Relaxed structures: amorphous SiO2/HfO2 with an oxide layer of 50% Ge and 50% Sn

Each slab has the added oxide between SiO2 below and HfO2 above. Learned potentials melted, quenched and relaxed it. DFT then relaxed only its middle, for up to 12 steps.

A slab (Ge4Hf24O112Si24Sn4), relaxed in r2SCAN:
168
Lattice="10.5 0 0 0 10.5 0 0 0 29" pbc="T T F"
O 4.412 6.795 5.143
O 7.144 5.593 5.244
O 6.762 8.245 5.282
O 9.366 8.758 5.291
O 7.743 0.365 5.477
O 1.712 7.989 5.473
O 9.973 4.476 5.725
O 1.966 5.513 5.679
Si 6.051 6.814 5.658
Si 2.872 6.86 5.864
Si 7.913 9.271 5.872
O 7.751 3.126 6.022
Si 8.308 4.665 6.048
Si 0.274 8.526 6.111
O 5.55 1.588 6.153
Si 7.18 1.645 6.352
Si 0.908 4.649 6.585
O 0.64 10.018 6.602
O 3.124 0.401 6.703
O 1.903 3.441 7.108
Si 4.538 0.977 7.27
O 5.881 6.712 7.27
O 10.245 7.582 7.311
O 8.402 5.485 7.445
O 3.268 7.054 7.441
O 7.734 9.245 7.52
Si 1.796 0.036 7.573
O 4.245 4.676 7.645
O 7.498 1.3 7.93
O 0.429 5.288 8.017
Si 4.544 6.226 8.028
Si 3.195 3.532 8.12
Si 9.655 6.299 8.096
O 5.365 10.351 8.121
O 4.045 2.17 8.228
O 1.057 1.199 8.468
Si 6.973 10.341 8.479
O 2.264 9.379 8.619
O 2.455 3.313 9.595
O 4.688 6.471 9.64
O 9.185 6.736 9.6
Si 1.542 1.958 9.828
O 7.4 10.173 9.976
Si 1.858 9.593 10.17
O 8.902 4.376 10.402
O 0.267 9.213 10.354
O 0.182 2.477 10.468
O 2.191 0.644 10.622
Si 8.533 5.884 10.849
O 6.916 6.019 10.916
Si 5.532 6.836 10.991
O 5.922 8.401 11.08
O 2.587 8.455 11.105
Si 9.394 3.075 11.176
O 8.145 2.062 11.268
Si 7.066 9.476 11.379
Si 10.012 9.407 11.772
O 8.499 8.843 11.863
O 10.106 0.433 12.124
O 1.348 6.145 12.195
O 9.088 6.172 12.341
Si 1.87 7.628 12.298
O 6.5 0.081 12.404
O 4.678 6.607 12.379
Ge 7.295 1.605 12.72
O 9.886 3.428 12.722
O 0.576 8.591 12.825
O 6.251 2.973 12.97
Sn 10.453 5.348 13.509
O 1.735 1.896 13.595
Sn 10.313 1.543 13.698
O 3.749 3.532 13.736
O 2.764 7.846 13.693
Si 4.318 7.171 13.88
O 8.315 1.429 14.105
Ge 5.259 3.044 14.385
Si 2.326 3.154 14.414
O 1.38 4.452 14.486
O 5.302 8.278 14.509
O 4.158 5.978 14.945
O 10.183 10.193 14.86
O 5.102 1.396 15.006
Sn 1.006 8.723 14.975
O 0.003 7.027 15.091
O 9.292 4.866 15.226
O 10.27 2.146 15.579
O 5.966 3.901 15.739
O 2.607 2.803 15.988
O 7.149 6.75 16.088
O 2.213 9.599 16.161
O 7.143 10.328 16.155
Hf 6.122 8.502 16.323
Ge 9.453 3.488 16.364
Hf 9.165 0.404 16.486
Ge 5.683 0.798 16.501
Sn 5.201 5.536 16.552
Hf 9.039 6.568 16.585
O 8.189 2.28 16.908
O 9.205 8.747 17.011
O 4.788 9.94 17.149
O 4.822 7.353 17.424
O 0.372 0.71 17.623
O 8.697 4.72 17.573
O 0.106 3.299 17.771
Hf 2.177 3.368 17.754
O 5.783 1.798 17.936
O 3.828 4.537 17.881
O 1.336 5.417 18.037
Hf 1.989 10.086 18.134
O 6.269 5.035 18.223
O 1.503 8.142 18.244
Hf 7.19 3.29 18.408
O 6.893 8.512 18.406
O 2.914 1.687 18.597
O 9.233 6.776 18.659
O 8.679 0.26 18.771
Si 1.828 6.737 18.915
Hf 8.713 8.723 18.981
Hf 10.094 4.819 19.336
Hf 5.006 8.426 19.37
Hf 10.167 1.503 19.451
O 3.346 6.697 19.525
O 3.527 9.857 19.467
Hf 4.624 1.156 19.592
Hf 4.776 5.156 19.612
O 8.697 3.179 19.684
O 0.895 3.243 19.988
O 5.668 3.18 19.974
O 5.93 10.203 20.041
O 0.783 10.391 19.953
O 0.769 6.441 20.103
O 5.892 6.721 20.095
O 9.98 1.441 21.635
O 9.979 4.94 21.635
O 9.978 8.44 21.635
O 4.726 1.442 21.659
O 4.725 4.941 21.657
O 4.725 8.441 21.659
O 2.008 1.434 21.844
O 7.253 1.444 21.842
O 2.007 4.936 21.841
O 7.252 4.941 21.843
O 2.008 8.437 21.844
O 7.25 8.442 21.845
Hf 0.893 3.185 22.12
Hf 6.138 3.191 22.141
Hf 0.892 6.687 22.12
Hf 6.138 6.69 22.14
Hf 0.893 10.186 22.123
Hf 6.138 10.192 22.14
Hf 3.473 1.435 23.242
Hf 8.73 1.44 23.222
Hf 3.472 4.936 23.239
Hf 8.73 4.939 23.222
Hf 3.473 8.435 23.242
Hf 8.729 8.44 23.222
O 4.769 3.189 23.616
O 10.024 3.187 23.59
O 4.769 6.687 23.615
O 10.022 6.691 23.589
O 4.768 10.189 23.614
O 10.021 10.19 23.59
O 2.325 3.186 23.657
O 7.583 3.192 23.658
O 2.325 6.685 23.658
O 7.583 6.69 23.657
O 2.325 10.185 23.663
O 7.582 10.193 23.657

A slab (Ge4Hf24O112Si24Sn4), relaxed in r2SCAN:
168
Lattice="10.5 0 0 0 10.5 0 0 0 29" pbc="T T F"
O 4.008 6.889 5.152
O 0.987 2.714 5.29
O 1.86 5.415 5.278
O 1.375 8.033 5.336
O 0.278 0.039 5.482
O 5.607 4.732 5.522
O 6.736 7.254 5.537
Si 2.464 6.873 5.748
O 9.162 8.438 5.69
Si 5.41 6.345 5.846
O 5.872 1.86 5.873
Si 0.933 4.253 5.911
O 9.908 4.815 6.017
Si 0.179 8.973 5.989
Si 1.073 1.298 6.141
O 6.916 9.828 6.135
Si 6.163 3.413 6.339
Si 7.649 8.38 6.327
O 2.594 0.757 6.363
O 7.766 3.491 6.358
Si 6.219 0.589 6.87
Si 8.824 4.387 7.157
O 1.383 4.031 7.441
O 5.21 6.527 7.444
O 2.664 7.051 7.368
O 4.829 0.07 7.566
O 0.377 8.959 7.587
O 0.527 1.597 7.671
Si 3.307 0.58 7.818
O 5.564 3.476 7.84
O 8.032 5.595 7.837
O 7.77 8.082 7.938
O 7.292 1.156 7.982
Si 3.836 6.4 8.295
O 3.392 2.081 8.44
Si 0.557 3.048 8.42
O 9.531 3.603 8.398
O 3.46 4.846 8.418
Si 4.21 3.451 8.704
O 2.446 10.055 8.78
Si 8.177 6.815 8.875
Si 0.717 9.744 8.954
O 9.749 0.109 9.216
Si 8.237 0.798 9.339
O 9.723 6.827 9.376
O 1.068 2.996 9.924
O 4.071 6.632 9.901
O 8.335 2.28 9.969
O 4.653 3.834 10.218
O 7.206 6.759 10.201
O 0.774 8.752 10.227
O 7.448 0.02 10.535
Si 10.334 7.529 10.724
Si 4.058 5.24 10.818
O 2.535 4.823 11.212
Si 7.998 3.11 11.264
Si 1.778 3.395 11.321
O 8.832 4.498 11.391
O 9.014 8.053 11.501
Si 7.515 7.477 11.638
O 2.799 2.199 11.708
O 0.624 6.538 11.702
O 6.523 3.265 11.838
O 6.515 8.711 11.982
Si 7.206 10.196 12.127
O 4.807 5.591 12.211
O 0.93 0.514 12.54
O 8.613 2.25 12.614
O 0.775 3.513 12.569
Si 2.408 1.128 12.875
O 3.5 10.468 12.918
O 6.216 0.666 12.96
O 7.449 6.604 13.03
O 8.537 10.079 13.068
Sn 9.464 4.191 13.245
O 3.216 7.455 13.436
Sn 1.43 6.579 13.492
Sn 9.879 0.857 13.638
Hf 6.493 2.49 13.671
Ge 4.367 4.95 13.774
O 4.755 3.284 14.005
Hf 4.008 9.053 14.136
O 2.665 4.997 14.23
O 0.56 8.174 14.231
O 2.302 1.876 14.322
O 7.757 4.217 14.304
O 0.146 5.266 14.405
Ge 6.588 7.048 14.486
O 10.038 2.624 14.643
O 5.882 8.592 14.752
O 5.43 5.771 14.914
Hf 1.362 3.447 14.95
O 10.426 0.034 15.46
O 2.941 9.32 15.723
O 6.871 2.427 15.837
O 7.504 6.791 15.996
Hf 1.114 8.705 15.979
Hf 7.452 4.666 16.233
O 8.007 10.046 16.409
O 1.309 6.82 16.529
Si 9.5 0.009 16.81
O 1.251 3.237 16.87
Ge 6.049 2.316 17.384
O 8.968 4.602 17.375
Hf 7.251 8.496 17.433
O 5.9 4.124 17.451
O 10.249 9.202 17.558
O 4.498 1.628 17.682
O 9.665 1.294 17.767
O 5.396 8.47 17.911
O 3.716 5.395 18.147
Sn 1.997 6.225 18.227
Ge 0.736 3.084 18.515
O 8.396 7.232 18.503
O 7.062 1.904 18.73
O 2.375 8.038 18.935
O 0.826 4.829 18.955
O 7.938 9.747 19.07
O 1.927 2.059 19.248
Hf 5.276 4.979 19.313
Hf 9.086 5.312 19.279
O 7.22 5.035 19.482
Hf 4.199 8.468 19.49
Hf 9.576 8.614 19.544
Hf 8.69 1.216 19.564
Hf 3.791 1.621 19.558
O 9.829 3.067 19.695
O 4.616 10.342 20.038
O 4.864 3.199 20.084
O 5.082 6.827 20.131
O 10.318 6.828 20.091
O 10.238 10.402 20.132
O 3.715 1.535 21.731
O 8.966 1.538 21.72
O 3.715 5.034 21.732
O 8.969 5.04 21.717
O 3.711 8.542 21.732
O 8.965 8.549 21.717
O 0.997 1.539 21.923
O 6.243 1.536 21.925
O 0.997 5.037 21.919
O 6.243 5.039 21.918
O 0.994 8.541 21.924
O 6.241 8.539 21.919
Hf 5.13 3.287 22.212
Hf 10.382 3.287 22.202
Hf 5.129 6.788 22.212
Hf 10.384 6.788 22.201
Hf 5.126 10.288 22.215
Hf 10.381 10.291 22.205
Hf 2.467 1.536 23.317
Hf 7.721 1.537 23.308
Hf 2.466 5.034 23.315
Hf 7.719 5.039 23.302
Hf 2.465 8.538 23.318
Hf 7.718 8.539 23.304
O 1.319 3.288 23.739
O 3.763 3.284 23.688
O 6.574 3.292 23.733
O 9.014 3.29 23.673
O 1.321 6.785 23.733
O 3.764 6.787 23.688
O 6.575 6.79 23.732
O 9.016 6.791 23.67
O 1.319 10.289 23.739
O 3.763 10.287 23.693
O 6.573 10.286 23.737
O 9.014 10.291 23.68

A slab (Ge4Hf24O112Si24Sn4), relaxed in r2SCAN:
168
Lattice="10.5 0 0 0 10.5 0 0 0 29" pbc="T T F"
O 7.545 0.778 5.143
O 10.329 0.141 5.259
O 1.851 8.677 5.37
O 4.796 1.503 5.486
O 2.276 0.732 5.636
O 2.401 5.958 5.588
O 6.737 3.185 5.654
Si 8.825 0.057 5.871
Si 6.364 1.635 5.899
O 4.416 7.71 5.872
O 8.548 8.969 5.866
Si 2.773 7.508 6.024
Si 1.202 10.078 5.964
O 2.776 3.269 6.146
O 6.147 5.694 6.066
Si 3.366 1.736 6.253
O 0.393 4.509 6.602
Si 2.027 4.667 6.556
Si 6.69 4.343 6.767
O 9.346 6.672 6.807
Si 5.548 6.995 6.828
Si 8.456 7.984 7.132
O 8.212 4.478 7.31
O 6.854 7.806 7.34
O 8.913 0.657 7.403
Si 9.656 5.201 7.418
O 6.475 1.238 7.482
O 2.497 7.604 7.623
O 0.888 9.844 7.554
O 3.584 1.217 7.769
O 5.593 3.934 7.909
O 2.55 5.073 8.044
O 4.798 6.534 8.188
O 9.142 8.653 8.436
Si 7.773 1.135 8.465
Si 3.217 6.475 8.534
Si 4.613 2.335 8.693
Si 0.05 9.358 8.857
O 10.115 5.268 8.965
O 7.324 10.337 9.322
O 8.045 2.349 9.488
O 3.567 3.192 9.574
O 10.15 0.148 9.779
O 5.268 1.337 9.825
O 1.075 8.56 9.766
O 2.917 6.775 10.107
Si 6.266 0.207 10.482
Si 0.039 5.095 10.509
O 1.648 1.654 10.611
O 1.335 4.162 10.657
Si 2.482 3.036 10.764
Si 1.636 7.497 10.807
Si 0.249 0.974 11.029
O 0.431 6.512 11.128
O 5.669 9.344 11.074
Si 8.027 2.246 11.155
O 9.306 4.653 11.42
O 6.903 6.356 11.376
O 7.162 0.944 11.617
O 9.585 1.982 11.552
O 7.145 3.444 11.797
O 3.3 3.089 12.155
Ge 7.767 5.034 12.151
O 1.907 8.176 12.236
Sn 6.302 7.975 12.32
O 0.598 10.492 12.255
Si 1.473 9.46 13.096
O 4.624 7.997 13.244
Si 3.231 3.408 13.746
O 2.871 9.991 13.663
O 3.531 5.054 13.853
O 7.823 5.202 13.876
O 7.447 7.968 13.915
O 1.68 3.092 14.159
Si 4.02 9.031 14.322
O 0.487 9.288 14.433
O 4.225 2.399 14.563
O 1.023 6.647 14.632
Ge 2.717 6.213 14.922
O 5.044 10.192 14.851
Ge 7.508 6.552 15.001
O 6.722 1.795 15.087
O 3.321 7.87 15.31
Si 5.173 1.301 15.356
O 9.97 1.77 15.377
Ge 0.262 0.208 15.597
Sn 0.72 3.548 15.776
O 9.365 4.266 15.97
O 6.14 6.08 15.961
O 8.874 6.918 16.041
Sn 0.141 7.726 16.049
O 2.301 4.979 16.138
O 1.87 0.461 16.151
Sn 8.107 2.538 16.272
O 9.61 9.701 16.451
O 4.829 1.14 16.934
O 6.977 3.638 17.553
O 1.081 8.549 17.636
O 7.559 1.022 17.702
O 1.143 3.42 17.725
O 0.493 6.117 17.74
O 3.919 6.456 17.799
Hf 5.706 5.337 17.852
O 9.258 2.806 17.969
O 4.127 3.931 17.97
O 4.11 9.247 17.952
Hf 2.339 10.289 18.033
Hf 9.282 5.038 18.118
O 7.456 9.002 18.078
Hf 2.429 5.09 18.242
O 7.609 6.034 18.159
Hf 5.849 10.323 18.226
O 0.454 0.63 18.381
Hf 9.102 10.355 18.423
O 2.727 1.336 19.183
Hf 0.387 2.382 19.401
Hf 7.541 2.574 19.394
Hf 4.026 7.781 19.419
O 5.793 1.354 19.532
Hf 4.172 2.657 19.498
O 5.721 6.637 19.521
Hf 0.623 7.607 19.484
Hf 7.566 7.578 19.509
O 2.297 6.536 19.728
O 9.405 6.554 19.654
O 9.084 1.268 19.916
O 2.295 3.823 19.918
O 5.915 3.912 19.909
O 9.348 3.957 19.923
O 9.395 9.022 19.866
O 2.236 9.126 19.852
O 5.737 9.137 19.942
O 0.557 2.728 21.571
O 4.058 2.727 21.569
O 7.561 2.729 21.567
O 0.55 7.979 21.564
O 4.059 7.978 21.564
O 7.569 7.979 21.564
O 0.557 0.006 21.758
O 4.058 0.003 21.76
O 7.56 0.006 21.755
O 0.556 5.254 21.76
O 4.057 5.252 21.761
O 7.558 5.255 21.756
Hf 2.305 9.392 22.047
Hf 5.811 9.39 22.045
Hf 9.308 9.387 22.049
Hf 2.305 4.138 22.054
Hf 5.808 4.139 22.051
Hf 9.306 4.137 22.051
Hf 7.56 1.473 23.149
Hf 0.555 6.726 23.148
Hf 4.058 6.725 23.147
Hf 7.56 6.725 23.147
Hf 0.557 1.472 23.153
Hf 4.059 1.474 23.15
O 2.308 2.768 23.526
O 5.81 2.767 23.522
O 9.304 2.765 23.525
O 2.304 8.018 23.515
O 5.81 8.018 23.515
O 9.309 8.017 23.527
O 2.308 0.326 23.575
O 5.809 0.326 23.573
O 9.308 0.322 23.576
O 2.306 5.579 23.576
O 5.808 5.577 23.574
O 9.305 5.573 23.576

A slab (Ge4Hf24O112Si24Sn4), relaxed in r2SCAN:
168
Lattice="10.5 0 0 0 10.5 0 0 0 29" pbc="T T F"
O 3.939 5.173 5.149
O 6.318 6.711 5.127
O 8.316 8.392 5.305
O 9.181 1.003 5.447
O 1.421 1.264 5.38
O 1.202 4.577 5.445
O 3.978 0.631 5.581
O 8.992 4.563 5.643
O 5.67 9.144 5.613
O 0.269 9.429 5.581
O 10.44 6.802 5.653
O 6.534 1.057 5.806
Si 5.37 5.598 5.818
Si 6.825 8.054 5.888
Si 0.126 0.5 5.964
O 6.305 4.277 5.975
Si 2.709 4.539 6.037
Si 9.786 8.22 6.011
Si 10.389 5.257 6.126
Si 2.78 1.459 6.25
Si 5.329 0.082 6.256
O 3.137 3.019 6.335
Si 7.97 1.132 6.528
Si 7.769 4.099 6.633
O 8.038 2.604 7.163
O 4.993 6.322 7.219
O 2.613 5.385 7.421
O 7.034 8.044 7.517
O 0.086 0.824 7.576
O 9.595 8.329 7.627
O 8.042 10.459 7.64
O 2.591 0.856 7.751
O 10.423 5.112 7.76
O 5.168 0.045 7.879
O 7.86 4.992 7.983
Si 8.206 8.943 8.206
Si 3.793 6.082 8.262
Si 1.27 0.757 8.678
Si 9.235 4.966 8.852
O 3.227 7.398 9.007
O 4.506 5.125 9.347
O 1.176 9.809 9.407
Si 5.088 0.172 9.484
O 1.202 1.873 9.828
O 9.242 6.295 9.782
O 8.178 8.731 9.796
O 9.392 3.733 9.862
O 4.175 1.452 9.954
O 6.547 0.507 10.125
O 4.601 9.279 10.173
Si 3.64 8.002 10.466
Si 8.929 7.585 10.69
Si 4.813 5.243 10.93
Si 1.003 9.301 10.943
O 10.312 8.259 11.189
O 4.278 6.757 11.316
O 2.384 8.547 11.33
Si 1.169 1.687 11.45
Si 4.115 2.239 11.389
O 7.941 2.32 11.448
Si 9.156 3.374 11.429
O 4.121 3.849 11.414
O 6.362 5.177 11.365
Si 6.874 1.138 11.577
O 0.731 0.155 11.82
O 2.671 1.87 12.036
O 0.068 2.751 11.971
O 8.029 7.131 11.954
O 5.438 1.674 12.204
O 8.724 4.633 12.345
O 7.559 0.019 12.531
Si 7.462 5.682 12.464
O 4.11 5.115 13.808
O 6.872 5.786 13.948
Ge 8.453 0.192 14.019
O 9.376 1.647 14.253
O 9.511 9.356 14.337
O 1.867 2.912 14.498
Ge 2.737 4.42 14.6
O 1.553 5.738 14.744
O 6.077 3.373 15.141
O 7.013 0.159 15.157
Sn 5.484 5.345 15.312
Hf 0.352 2.118 15.532
O 1.588 0.117 15.716
O 4.494 0.079 15.749
O 7.32 7.805 15.667
Sn 5.782 1.649 15.86
Sn 5.726 8.926 15.891
O 10.2 3.959 15.975
Ge 0.396 5.551 16.033
O 4.562 7.259 16.038
Hf 0.035 9.222 16.011
O 3.622 4.23 16.149
O 9.933 7.015 16.132
O 9.753 0.472 16.586
O 6.55 5.574 17.161
Sn 2.874 0.263 17.264
Hf 8.076 7.117 17.316
O 1.575 2.263 17.405
O 1.507 8.572 17.417
O 1.49 5.605 17.507
O 6.814 1.658 17.559
O 6.741 9.399 17.605
O 4.197 1.884 17.681
O 9.353 8.873 17.837
O 4.067 9.158 17.902
Hf 3.115 3.696 18.041
O 9.183 5.366 18.029
Hf 3.117 7.325 18.002
Hf 8.334 0.271 18.096
O 9.266 2.272 18.139
O 4.018 5.533 18.225
Ge 8.562 3.818 18.574
O 1.708 0.228 18.977
O 6.97 7.262 19.096
Hf 0.572 1.982 19.24
Hf 5.767 5.613 19.177
Hf 5.689 1.874 19.321
O 6.985 3.808 19.278
Hf 0.467 8.904 19.265
Hf 0.487 5.61 19.364
Hf 5.695 9.117 19.351
O 1.677 3.773 19.472
O 1.818 7.244 19.545
O 9.795 0.231 19.706
O 7.06 0.29 19.708
O 4.506 3.597 19.692
O 4.518 7.385 19.736
O 4.525 0.294 19.836
O 9.816 7.247 19.813
O 9.764 3.848 19.896
O 0.446 2.012 21.443
O 5.697 2.013 21.445
O 0.447 5.521 21.441
O 5.697 5.518 21.445
O 0.448 9.019 21.442
O 5.697 9.018 21.445
O 3.169 2.022 21.639
O 8.419 2.023 21.639
O 3.17 5.521 21.64
O 8.418 5.522 21.637
O 3.169 9.021 21.638
O 8.421 9.02 21.638
Hf 4.285 0.271 21.928
Hf 9.535 0.272 21.926
Hf 4.284 3.772 21.932
Hf 9.532 3.773 21.928
Hf 4.284 7.273 21.929
Hf 9.535 7.271 21.926
Hf 1.699 2.018 23.028
Hf 6.949 2.019 23.029
Hf 1.698 5.52 23.027
Hf 6.949 5.521 23.03
Hf 1.699 9.02 23.027
Hf 6.951 9.02 23.029
O 0.405 0.271 23.399
O 5.657 0.272 23.401
O 0.406 3.773 23.397
O 5.656 3.77 23.403
O 0.405 7.273 23.399
O 5.656 7.274 23.401
O 2.846 0.271 23.452
O 8.097 0.27 23.452
O 2.846 3.77 23.455
O 8.097 3.772 23.455
O 2.846 7.27 23.453
O 8.098 7.269 23.453

A slab (Ge4Hf24O112Si24Sn4), relaxed in r2SCAN:
168
Lattice="10.5 0 0 0 10.5 0 0 0 29" pbc="T T F"
O 1.486 5.811 5.006
O 1.448 0.438 5.3
O 2.027 2.975 5.262
O 0.643 8.482 5.362
O 9.312 0.175 5.681
O 3.98 1.221 5.677
Si 1.259 4.335 5.719
O 6.756 0.891 5.843
O 10.128 4.132 5.759
Si 1.515 7.2 5.915
O 5.111 9.277 5.923
Si 0.287 9.986 5.922
Si 2.407 1.551 5.996
O 3.102 7.544 6.129
Si 5.26 0.381 6.248
Si 8.188 0.898 6.655
Si 4.492 8.036 6.807
O 7.865 5.227 6.936
O 8.543 2.497 6.981
Si 9.067 4.085 7.014
O 5.612 6.841 7.002
O 1.867 4.511 7.222
O 0.76 6.857 7.321
O 0.387 9.993 7.545
O 2.063 1.444 7.626
O 5.217 0.581 7.848
Si 6.961 6.324 7.801
O 8.077 10.421 8
Si 0.943 5.465 8.142
O 7.754 7.709 8.234
O 10.018 4.666 8.265
O 4.125 8.691 8.264
Si 0.948 0.635 8.546
Sn 3.967 3.36 8.616
O 10.321 1.749 8.93
Si 7.746 9.159 8.982
Si 4.861 9.972 8.957
O 6.543 5.386 9.116
O 8.228 3.393 9.517
O 1.58 6.137 9.453
O 6.268 9.439 9.565
O 1.433 0.012 9.942
O 5.053 2.457 10.009
O 2.558 3.793 9.994
Si 9.408 2.424 10.104
O 8.831 8.985 10.145
O 3.938 10.456 10.135
Si 7.367 4.546 10.295
Si 1.631 6.939 10.861
O 2.518 8.313 10.929
Si 2.62 9.94 10.911
O 8.793 1.241 11.018
O 10.266 3.388 11.074
O 8.104 5.716 11.138
O 0.135 7.367 11.238
Si 5.237 2.96 11.527
O 6.667 3.722 11.506
Si 2.705 4.269 11.542
Si 9.496 8.456 11.522
O 2.237 5.811 11.846
O 4.253 4.176 11.955
O 10.111 9.765 12.24
O 5.959 6.882 12.343
O 2.775 0.164 12.353
Si 9.286 0.648 12.458
O 1.897 3.246 12.509
Si 7.52 6.464 12.467
O 8.434 7.805 12.548
O 5.016 1.76 12.563
Si 0.287 3.161 12.598
O 5.165 9.716 12.913
Si 4.2 0.483 13.142
O 10.3 1.712 13.121
O 7.948 0.387 13.31
O 10.225 4.329 13.545
O 7.712 5.563 13.814
Sn 5.167 7.952 13.794
O 3.309 8.226 14.431
O 3.911 0.794 14.731
O 6.778 8.479 14.831
Ge 7.567 10.05 14.782
O 2.471 4.8 15.041
O 5.187 6.156 15.067
Sn 0.518 4.787 15.252
Ge 6.801 5.371 15.275
O 9.057 9.587 15.557
O 6.603 0.658 15.72
O 10.327 6.548 15.688
O 6.617 3.76 15.86
Ge 2.903 8.804 16.036
Ge 4.923 0.614 16.173
Hf 3.654 5.533 16.33
O 0.531 3.27 16.438
O 1.597 9.829 16.44
O 7.522 6.426 16.481
Hf 9.075 7.864 16.459
O 2.676 7.162 16.77
O 4.389 9.516 16.771
O 4.85 1.864 17.407
Sn 6.359 3.26 17.83
O 5.171 5.103 17.788
O 10.383 8.254 17.984
O 2.615 4.889 18.071
O 7.837 8.229 18.137
O 10.405 1.381 18.18
O 2.439 1.515 18.293
O 7.669 1.858 18.252
Hf 1.065 3.126 18.334
O 0.093 5.086 18.308
Hf 1.249 10.328 18.416
O 7.664 4.789 18.495
Hf 6.711 6.572 18.479
Hf 1.27 6.747 18.652
O 2.357 8.565 18.718
O 5.006 6.995 19.478
O 5.153 3.239 19.588
O 5 10.328 19.619
Hf 3.923 1.529 19.672
Hf 8.982 1.45 19.683
Hf 3.892 4.921 19.694
Hf 9.219 4.91 19.815
Hf 9.105 8.49 19.765
O 10.312 3.172 19.946
Hf 3.946 8.708 19.858
O 10.333 10.098 19.919
O 10.313 6.804 20.093
O 2.623 3.321 20.19
O 2.547 6.507 20.234
O 7.754 6.708 20.23
O 7.885 10.207 20.247
O 2.541 10.41 20.279
O 7.938 3.19 20.352
O 3.739 1.487 21.898
O 8.986 1.496 21.886
O 3.743 4.989 21.896
O 8.987 4.993 21.89
O 3.743 8.481 21.901
O 8.99 8.49 21.891
O 1.212 1.482 22.082
O 6.458 1.497 22.09
O 1.212 4.981 22.084
O 6.46 4.998 22.095
O 1.216 8.48 22.089
O 6.461 8.493 22.093
Hf 2.328 3.233 22.375
Hf 7.574 3.246 22.375
Hf 2.33 6.73 22.379
Hf 7.576 6.745 22.379
Hf 2.329 10.233 22.38
Hf 7.573 10.245 22.373
Hf 4.99 1.491 23.484
Hf 10.239 1.484 23.47
Hf 4.989 4.992 23.486
Hf 10.24 4.982 23.473
Hf 4.992 8.489 23.488
Hf 10.241 8.482 23.474
O 8.946 3.241 23.846
O 8.943 10.245 23.844
O 0.888 3.23 23.897
O 3.696 3.241 23.853
O 6.139 3.243 23.906
O 0.885 6.729 23.898
O 3.693 6.733 23.861
O 6.138 6.745 23.912
O 8.944 6.74 23.852
O 0.884 10.232 23.898
O 3.692 10.239 23.859
O 6.135 10.243 23.903
